Relaxed surfaces of CdZnTe2 (P-4m2)

Miller indices refer to the conventional cell with roughly a = 4.5 Å, c = 6.4 Å. A slab's termination, or an adsorbate's site, needn't be the most stable one. Unless it was free, the lattice is the bulk crystal's, which may come from another functional.

A (100) slab (4 Cd, 8 Te and 4 Zn atoms), relaxed in r2SCAN+rVV10 with the first 8 atoms held:
16
Lattice="4.4365 0 0 0 6.3459 0 0 0 29.9079" pbc="T T F"
Cd 0 0 11.627
Te 2.218 1.717 11.627
Zn 2.218 3.173 13.845
Te 0 4.629 13.845
Cd 0 0 16.063
Te 2.218 1.717 16.063
Zn 2.218 3.173 18.281
Te 0 4.629 18.281
Te 2.218 1.882 7.032
Cd 0 0.435 7.749
Zn 2.218 3.112 9.341
Te 0 4.599 9.419
Te 2.218 1.647 20.438
Cd 0 6.246 20.622
Zn 2.218 3.586 22.162
Te 0 4.698 22.965

A (112) slab (7 Cd, 14 Te and 7 Zn atoms), relaxed in r2SCAN+rVV10:
28
Lattice="6.2742 0 0 0 8.9239 0 0 0 27.9479" pbc="T T F"
Te 4.776 2.168 6.97
Te 4.525 6.859 7.17
Cd 5.893 4.549 7.806
Zn 5.892 0.017 7.87
Cd 3.284 2.301 9.34
Zn 3.232 6.755 9.449
Te 1.663 8.911 9.456
Te 1.675 4.608 9.643
Te 4.785 6.7 11.63
Cd 0.068 0.118 11.768
Te 4.741 2.424 11.795
Zn 0.072 4.544 11.768
Te 1.65 4.5 13.885
Zn 3.213 2.358 13.974
Cd 3.238 6.82 13.974
Te 1.65 0.215 14.063
Zn 0.072 0.172 16.18
Te 4.741 2.292 16.153
Cd 0.068 4.597 16.18
Te 4.785 6.939 16.318
Te 1.675 0.108 18.305
Te 1.663 4.728 18.492
Zn 3.232 6.884 18.499
Cd 3.284 2.414 18.608
Cd 5.893 0.166 20.142
Zn 5.892 4.698 20.078
Te 4.525 6.78 20.778
Te 4.776 2.548 20.977

A (001) slab (4 Cd, 8 Te and 4 Zn atoms), relaxed in r2SCAN+rVV10:
16
Lattice="6.2742 0 0 0 6.2742 0 0 0 27.0717" pbc="T T F"
Zn 3.137 0 8.574
Te 4.869 1.732 8.572
Te 1.405 4.542 8.572
Cd 0 0 10.346
Cd 3.137 3.137 10.346
Te 1.584 1.554 12.077
Te 4.691 4.721 12.077
Zn 0 3.137 13.507
Zn 3.137 0 13.565
Te 4.721 1.584 14.995
Te 1.554 4.691 14.995
Cd 0 0 16.726
Cd 3.137 3.137 16.726
Te 1.732 1.405 18.499
Zn 0 3.137 18.498
Te 4.542 4.869 18.499

A (113) slab (14 Cd, 28 Te and 14 Zn atoms), relaxed in r2SCAN+rVV10 with the first 22 atoms held:
56
Lattice="11.7764 0 0 -3.3428 12.095 0 0 0 26.6569" pbc="T T F"
Zn 7.636 2.111 11.028
Zn 5.965 8.158 11.028
Te 9.257 4.186 11.359
Te 7.585 10.233 11.359
Cd 0.077 3.276 11.905
Cd -1.595 9.323 11.905
Te 1.837 5.39 12.452
Te 0.166 11.437 12.452
Zn 4.294 4.441 12.782
Zn 2.622 10.489 12.782
Te 7.585 0.469 13.113
Te 5.914 6.517 13.113
Cd 8.51 5.607 13.659
Cd 6.839 11.654 13.659
Te 0.166 1.673 14.205
Te -1.505 7.721 14.205
Zn 2.622 0.725 14.536
Zn 0.951 6.772 14.536
Te 4.243 2.8 14.867
Te 2.571 8.847 14.867
Cd 6.839 1.89 15.413
Cd 5.168 7.938 15.413
Te 8.275 10.543 6.981
Te 0.724 11.632 7.643
Te 2.587 5.683 7.677
Zn -1.301 10.047 8.047
Zn 1.612 3.633 8.601
Te 6.8 7.129 8.721
Te 8.452 1.004 8.777
Cd 3.141 11.197 8.866
Cd 5 5.114 8.998
Zn 7.19 11.528 9.027
Te -0.846 7.888 9.567
Te 0.698 1.646 9.709
Zn 8.917 6.253 9.825
Cd 3.401 0.799 10.037
Cd 1.772 6.971 10.11
Te 5.124 2.989 10.73
Te 3.496 9.114 10.693
Te 8.632 4.007 15.936
Te 6.962 10.108 15.989
Zn -0.675 3.086 16.303
Zn -2.307 9.114 16.328
Te -0.449 11.056 16.523
Cd 3.614 4.774 16.705
Te 0.869 5.202 16.673
Zn 7.765 5.949 17.418
Cd 2.343 10.008 17.496
Zn 5.955 12.021 17.466
Te 6.848 0.435 17.812
Cd 1.087 0.311 17.875
Te 5.308 6.527 17.878
Cd 0.142 7.258 18.549
Te 9.208 7.758 18.545
Te 10.798 1.757 18.608
Te 2.133 8.54 19.749
